Relaxed structures: bilayer LaOI

The layers stand free in vacuum.

One layer alone (2 I, 2 La and 2 O atoms), relaxed in r2SCAN+rVV10:
6
Lattice="4.1458 0 0 0 4.1458 0 0 0 30.24" pbc="T T F"
I 2.073 0 16.633
La 0 2.073 18.521
O 0 0 19.709
O 2.073 2.073 19.709
La 2.073 0 20.898
I 0 2.073 22.787
